Relaxed structures: P42/mnm TiO2(100) on R-3c LaAlO3(11-20)

3 cells of TiO2(100) on 1 of LaAlO3(11-20), with [01-1] along [1-10-1]; the film is strained by +4.2% and −4.8% in the plane and +1.1% along its normal. The learned potential PET-MAD placed the film on the substrate, for up to three pairs of terminations. DFT then relaxed up to 6 Å on each side of the interface, with the rest of the substrate held and the rest of the film rigid, and the same atoms of each slab alone.

The interface (14 Al, 14 La, 90 O and 24 Ti atoms), relaxed in r2SCAN+rVV10:
142
Lattice="5.3394 0 0 -0.0204 7.5582 0 0 0 50.4" pbc="T T F"
O 1.689 0.021 6.735
O 3.636 3.759 6.737
O -0.015 5.668 7.631
La 2.665 1.893 7.721
La 2.654 5.67 7.676
O -0.003 1.89 7.763
Al 5.11 3.799 7.825
Al 0.199 7.539 7.825
O 1.404 3.832 8.89
O 3.905 7.505 8.885
O 4.12 3.844 9.314
O 1.188 7.489 9.313
O 2.665 1.889 10.322
Al 2.655 0.007 10.439
La 5.334 1.892 10.445
Al 2.674 3.772 10.441
O 2.656 5.67 10.545
La 5.323 5.67 10.459
O 4.045 0.082 11.733
O 1.286 3.697 11.735
O 1.388 0.105 11.843
O 3.943 3.671 11.842
O -0.015 5.669 12.967
Al 0 0 13.118
La 2.665 1.89 13.118
Al -0.01 3.779 13.118
La 2.654 5.669 13.118
O -0.005 1.89 13.268
O 3.919 3.885 14.38
O 1.39 7.452 14.38
O 1.249 3.885 14.53
O 4.06 7.452 14.53
O 2.665 1.89 15.642
Al 2.67 0 15.792
La -0.005 1.89 15.792
Al 2.659 3.779 15.792
La -0.015 5.669 15.792
O 2.654 5.669 15.943
O 1.26 0.106 17.055
O 4.07 3.673 17.055
O 3.929 0.106 17.205
O 1.4 3.673 17.205
O -0.015 5.669 18.317
Al 0 0 18.467
La 2.665 1.89 18.467
Al -0.01 3.779 18.467
La 2.654 5.669 18.467
O -0.005 1.89 18.618
O 1.305 3.899 19.818
O 3.977 3.872 19.799
O 1.338 7.456 19.791
O 4.011 7.452 19.829
O 2.65 1.891 20.976
Al 2.688 0.003 21.138
Al 2.634 3.776 21.128
La -0.008 5.678 21.142
La 5.32 1.876 21.162
O 2.666 5.666 21.272
O 1.276 3.638 22.444
O 1.369 0.103 22.548
O 4.027 0.163 22.467
O 3.931 3.64 22.571
O 5.257 5.667 23.522
La 2.622 1.897 23.706
La 2.712 5.68 23.739
Al 0.028 3.791 23.864
Al 5.291 7.53 23.94
O -0.003 1.882 24.081
O 1.497 4.156 25.031
O 3.809 7.292 25.089
O 1.21 7.114 25.335
O 4.382 4.048 25.486
O 2.621 1.889 25.992
Ti 2.631 0.034 26.465
Ti 0.802 4.888 26.56
Ti 4.138 2.647 26.734
O 2.302 5.763 27.319
O 4.307 0.85 27.451
O 0.596 3.305 27.458
O 4.956 5.829 27.892
O 1.555 0.742 28.097
O 3.261 3.358 28.114
Ti 5.214 7.474 28.749
Ti 1.562 2.422 28.928
Ti 3.308 5.131 28.974
O 3.572 6.877 29.726
O 0.032 1.851 29.781
O 1.773 4.383 29.765
O 4.445 4.382 30.329
O 0.905 6.872 30.335
O 2.69 1.845 30.354
Ti 4.244 2.5 31.205
Ti 0.677 5.019 31.205
Ti 2.45 7.539 31.205
O 4.124 0.834 32.112
O 0.557 3.353 32.112
O 2.33 5.873 32.112
O 1.45 0.835 32.638
O 3.223 3.354 32.638
O 4.996 5.874 32.638
Ti 1.576 2.502 33.525
Ti 3.349 5.021 33.525
Ti 5.122 7.541 33.525
O 0.038 1.835 34.432
O 1.812 4.354 34.432
O 3.585 6.874 34.432
O 2.706 1.829 34.958
O 4.479 4.348 34.958
O 0.912 6.867 34.958
Ti 4.244 2.5 35.845
Ti 0.677 5.019 35.845
Ti 2.45 7.539 35.845
O 4.124 0.834 36.752
O 0.557 3.353 36.752
O 2.33 5.873 36.752
O 1.45 0.835 37.278
O 3.223 3.354 37.278
O 4.996 5.874 37.278
Ti 1.576 2.502 38.165
Ti 3.349 5.021 38.165
Ti 5.122 7.541 38.165
O 0.075 1.827 39.062
O 1.848 4.346 39.062
O 3.621 6.865 39.062
O 2.734 1.826 39.629
O 4.507 4.345 39.629
O 0.941 6.864 39.629
Ti 2.475 0.085 40.489
Ti 4.248 2.605 40.489
Ti 0.682 5.124 40.489
O 4.226 0.783 41.356
O 0.659 3.303 41.356
O 2.432 5.822 41.356
O 1.637 0.729 41.989
O 3.41 3.248 41.989
O 5.183 5.767 41.989
Ti 5.122 0.152 42.783
Ti 1.556 2.671 42.783
Ti 3.329 5.191 42.783
O 0.237 1.715 43.689
O 2.01 4.234 43.689
O 3.783 6.753 43.689

The strained slab of P42/mnm TiO2(100) alone (48 O and 24 Ti atoms), relaxed in r2SCAN+rVV10:
72
Lattice="5.3394 0 0 -0.0204 7.5582 0 0 0 32" pbc="T T F"
O 2.883 1.701 7.004
O 4.656 4.221 7.004
O 1.09 6.741 7.004
Ti 2.429 0.138 7.907
Ti 4.202 2.658 7.907
Ti 0.635 5.177 7.907
O 4.28 0.719 8.706
O 0.713 3.238 8.706
O 2.487 5.758 8.706
O 1.538 0.767 9.346
O 3.31 3.287 9.346
O 5.083 5.806 9.346
Ti 5.143 0.088 10.195
Ti 1.577 2.607 10.196
Ti 3.35 5.127 10.196
O 0.04 1.819 11.061
O 1.813 4.339 11.06
O 3.586 6.858 11.061
O 2.712 1.816 11.636
O 4.485 4.335 11.636
O 0.919 6.854 11.636
Ti 4.231 2.498 12.515
Ti 0.664 5.017 12.515
Ti 2.437 7.537 12.515
O 4.11 0.832 13.422
O 0.544 3.351 13.422
O 2.317 5.871 13.422
O 1.437 0.833 13.948
O 3.21 3.352 13.948
O 4.983 5.871 13.948
Ti 1.563 2.5 14.835
Ti 3.336 5.019 14.835
Ti 5.109 7.539 14.835
O 0.025 1.833 15.743
O 1.798 4.352 15.743
O 3.571 6.872 15.743
O 2.693 1.827 16.268
O 4.466 4.346 16.268
O 0.899 6.865 16.268
Ti 4.231 2.498 17.155
Ti 0.664 5.017 17.155
Ti 2.437 7.537 17.155
O 4.11 0.832 18.062
O 0.544 3.351 18.062
O 2.317 5.871 18.062
O 1.437 0.833 18.588
O 3.21 3.352 18.588
O 4.983 5.871 18.588
Ti 1.563 2.5 19.475
Ti 3.336 5.019 19.475
Ti 5.109 7.539 19.475
O 0.062 1.825 20.372
O 1.835 4.344 20.372
O 3.608 6.863 20.372
O 2.721 1.823 20.939
O 4.494 4.343 20.939
O 0.927 6.862 20.939
Ti 2.462 0.083 21.8
Ti 4.235 2.603 21.8
Ti 0.668 5.122 21.8
O 4.212 0.781 22.666
O 0.646 3.3 22.666
O 2.419 5.82 22.666
O 1.624 0.726 23.299
O 3.397 3.246 23.299
O 5.17 5.765 23.299
Ti 5.109 0.15 24.093
Ti 1.543 2.669 24.093
Ti 3.316 5.189 24.093
O 0.223 1.712 24.999
O 1.996 4.232 24.999
O 3.769 6.751 24.999

The interface (14 Al, 14 La, 90 O and 24 Ti atoms), relaxed in r2SCAN+rVV10:
142
Lattice="5.3394 0 0 -0.0204 7.5582 0 0 0 50.4" pbc="T T F"
O 1.657 0.021 6.733
O 1.631 3.772 6.778
O 5.159 5.679 7.58
La 2.603 1.896 7.721
O 5.227 1.883 7.747
La 2.596 5.682 7.702
Al 0.139 3.81 7.847
Al 0.149 7.535 7.825
O 3.912 3.824 8.93
O 3.961 7.517 9.008
O 1.243 7.45 9.25
O 1.189 3.871 9.319
O 2.647 1.891 10.321
Al 2.665 0.006 10.445
La 5.32 1.877 10.448
Al 2.667 3.773 10.444
La 5.282 5.689 10.472
O 2.71 5.666 10.564
O 4.091 3.672 11.688
O 1.333 0.093 11.798
O 3.996 0.099 11.792
O 1.436 3.693 11.908
O -0.015 5.669 12.972
Al 0 0 13.123
La 2.665 1.89 13.123
Al -0.01 3.779 13.123
La 2.654 5.669 13.123
O -0.005 1.89 13.273
O 3.919 3.885 14.385
O 1.39 7.452 14.385
O 1.249 3.885 14.535
O 4.06 7.452 14.535
O 2.665 1.89 15.647
Al 2.67 0 15.797
La -0.005 1.89 15.797
Al 2.659 3.779 15.797
La -0.015 5.669 15.797
O 2.654 5.669 15.948
O 1.26 0.106 17.059
O 4.07 3.673 17.059
O 3.929 0.106 17.21
O 1.4 3.673 17.21
O -0.015 5.669 18.322
Al 0 0 18.472
La 2.665 1.89 18.472
Al -0.01 3.779 18.472
La 2.654 5.669 18.472
O -0.005 1.89 18.623
O 1.305 3.875 19.828
O 3.979 3.889 19.809
O 4.022 7.432 19.84
O 1.351 7.474 19.777
O 2.718 1.889 20.988
La -0.014 5.659 21.147
Al 2.669 7.557 21.125
La -0.005 1.902 21.168
Al 2.639 3.778 21.15
O 2.622 5.67 21.274
O 4.016 0.094 22.488
O 1.357 0.157 22.506
O 1.288 3.593 22.452
O 3.935 3.713 22.599
O 0.125 5.66 23.529
La 2.673 1.854 23.705
La 2.618 5.68 23.752
Al 0.036 3.805 23.934
Al 5.302 7.548 23.861
O 5.282 1.909 24.046
O 1.589 3.958 25.05
O 3.944 7.094 25.099
O 1.147 7.385 25.315
O 4.221 4.351 25.455
O 2.827 1.85 25.998
Ti 2.687 3.596 26.492
Ti 4.481 6.114 26.535
Ti 1.223 0.995 26.743
O 1.101 2.828 27.433
O 2.989 5.46 27.35
O 4.863 0.319 27.459
O 0.38 5.375 27.915
O 2.175 0.297 28.085
O 3.86 2.929 28.112
Ti 0.14 3.721 28.787
Ti 3.872 1.195 28.874
Ti 2.042 6.102 29.004
O 1.817 4.352 29.736
O 0.038 1.817 29.772
O 3.599 6.826 29.771
O 2.714 1.806 30.345
O 0.926 6.855 30.329
O 4.493 4.352 30.353
Ti 1.16 1.164 31.207
Ti 2.933 3.683 31.207
Ti 4.706 6.203 31.207
O 4.846 0.31 32.114
O 1.28 2.83 32.114
O 3.053 5.349 32.114
O 2.18 0.31 32.641
O 3.953 2.829 32.641
O 0.387 5.348 32.641
Ti 3.827 1.162 33.527
Ti 0.261 3.681 33.527
Ti 2.034 6.201 33.527
O 0.026 1.829 34.435
O 1.799 4.348 34.435
O 3.572 6.868 34.435
O 2.698 1.835 34.96
O 4.471 4.354 34.96
O 0.904 6.874 34.96
Ti 1.16 1.164 35.847
Ti 2.933 3.683 35.847
Ti 4.706 6.203 35.847
O 4.846 0.31 36.754
O 1.28 2.83 36.754
O 3.053 5.349 36.754
O 2.18 0.31 37.281
O 3.953 2.829 37.281
O 0.387 5.348 37.281
Ti 3.827 1.162 38.167
Ti 0.261 3.681 38.167
Ti 2.034 6.201 38.167
O 5.328 1.837 39.064
O 1.762 4.357 39.064
O 3.535 6.876 39.064
O 2.67 1.838 39.631
O 4.443 4.358 39.631
O 0.876 6.877 39.631
Ti 1.155 1.059 40.492
Ti 2.929 3.579 40.492
Ti 4.702 6.098 40.492
O 4.744 0.361 41.358
O 1.178 2.881 41.358
O 2.951 5.4 41.358
O 1.994 0.416 41.992
O 3.767 2.935 41.992
O 0.2 5.455 41.992
Ti 3.848 0.993 42.786
Ti 0.281 3.512 42.786
Ti 2.054 6.031 42.786
O 5.167 1.949 43.691
O 1.601 4.469 43.691
O 3.374 6.988 43.691

The interface (14 Al, 14 La, 90 O and 24 Ti atoms), relaxed in r2SCAN+rVV10:
142
Lattice="5.3394 0 0 -0.0204 7.5582 0 0 0 50.4" pbc="T T F"
O 3.661 0.018 6.741
O 1.663 3.761 6.738
O -0.013 5.671 7.645
La 2.662 1.891 7.706
La 2.653 5.672 7.664
O -0.005 1.888 7.769
Al 0.2 3.797 7.831
Al 5.107 7.542 7.832
O 3.891 3.825 8.841
O 1.415 7.513 8.85
O 1.177 3.83 9.341
O 4.129 7.504 9.341
O 2.667 1.89 10.325
Al 2.667 0.007 10.429
La -0.005 1.89 10.432
Al 2.662 3.771 10.427
La -0.015 5.671 10.452
O 2.654 5.668 10.52
O 1.22 0.08 11.645
O 4.11 3.7 11.642
O 3.873 0.086 11.91
O 1.455 3.691 11.911
O -0.015 5.669 12.955
Al 0 0 13.106
La 2.665 1.89 13.106
Al -0.01 3.779 13.106
La 2.654 5.669 13.106
O -0.005 1.89 13.256
O 3.919 3.885 14.368
O 1.39 7.452 14.368
O 1.249 3.885 14.518
O 4.06 7.452 14.518
O 2.665 1.89 15.63
Al 2.67 0 15.781
La -0.005 1.89 15.781
Al 2.659 3.779 15.781
La -0.015 5.669 15.781
O 2.654 5.669 15.931
O 1.26 0.106 17.043
O 4.07 3.673 17.043
O 3.929 0.106 17.193
O 1.4 3.673 17.193
O -0.015 5.669 18.305
Al 0 0 18.455
La 2.665 1.89 18.455
Al -0.01 3.779 18.455
La 2.654 5.669 18.455
O -0.005 1.89 18.606
O 3.91 3.836 19.705
O 1.409 7.521 19.696
O 1.237 3.822 19.886
O 4.082 7.491 19.894
La 0.006 1.903 21.131
O 2.691 1.885 21.121
Al 2.665 3.809 21.121
O 2.626 5.669 21.102
Al 2.646 7.527 21.112
La 5.316 5.657 21.17
O 4.073 3.877 22.388
O 1.231 7.502 22.379
O 1.419 3.804 22.599
O 3.879 7.462 22.614
O 5.248 1.886 23.558
La 2.718 1.904 23.702
La 2.615 5.677 23.701
Al 0.032 0.029 23.846
Al 5.312 3.728 23.921
O 0.019 5.655 23.969
O 1.52 0.362 25.004
O 3.792 3.56 25.031
O 1.198 3.326 25.359
O 4.413 0.226 25.49
O 2.607 5.669 26.001
Ti 0.829 1.092 26.543
Ti 2.614 3.813 26.451
Ti 4.131 6.413 26.753
O 2.331 1.967 27.303
O 4.309 4.606 27.434
O 0.603 7.073 27.455
O 4.982 2.031 27.888
O 1.554 4.508 28.096
O 3.26 7.123 28.129
Ti 5.237 3.678 28.737
Ti 1.556 6.193 28.93
Ti 3.325 1.348 28.97
O 3.591 3.089 29.719
O 1.79 0.597 29.762
O 0.024 5.619 29.775
O 4.461 0.595 30.329
O 0.922 3.084 30.332
O 2.683 5.614 30.356
Ti 0.694 1.23 31.202
Ti 2.467 3.75 31.202
Ti 4.24 6.269 31.202
O 2.347 2.084 32.109
O 4.12 4.603 32.109
O 0.553 7.123 32.109
O 5.013 2.085 32.636
O 1.446 4.604 32.636
O 3.219 7.123 32.636
Ti 3.366 1.232 33.522
Ti 5.139 3.752 33.522
Ti 1.572 6.271 33.522
O 1.828 0.565 34.43
O 3.601 3.085 34.43
O 0.035 5.604 34.43
O 4.495 0.559 34.955
O 0.929 3.079 34.955
O 2.702 5.598 34.955
Ti 0.694 1.23 35.842
Ti 2.467 3.75 35.842
Ti 4.24 6.269 35.842
O 2.347 2.084 36.749
O 4.12 4.603 36.749
O 0.553 7.123 36.749
O 5.013 2.085 37.276
O 1.446 4.604 37.276
O 3.219 7.123 37.276
Ti 3.366 1.232 38.162
Ti 5.139 3.752 38.162
Ti 1.572 6.271 38.162
O 1.865 0.557 39.059
O 3.638 3.076 39.059
O 0.071 5.596 39.059
O 4.524 0.556 39.626
O 0.957 3.075 39.626
O 2.73 5.595 39.626
Ti 0.698 1.335 40.487
Ti 2.471 3.854 40.487
Ti 4.244 6.374 40.487
O 2.449 2.033 41.353
O 4.222 4.552 41.353
O 0.655 7.072 41.353
O 5.199 1.978 41.986
O 1.633 4.498 41.986
O 3.406 7.017 41.986
Ti 3.345 1.402 42.781
Ti 5.119 3.921 42.781
Ti 1.552 6.441 42.781
O 2.026 0.445 43.686
O 3.799 2.964 43.686
O 0.233 5.484 43.686
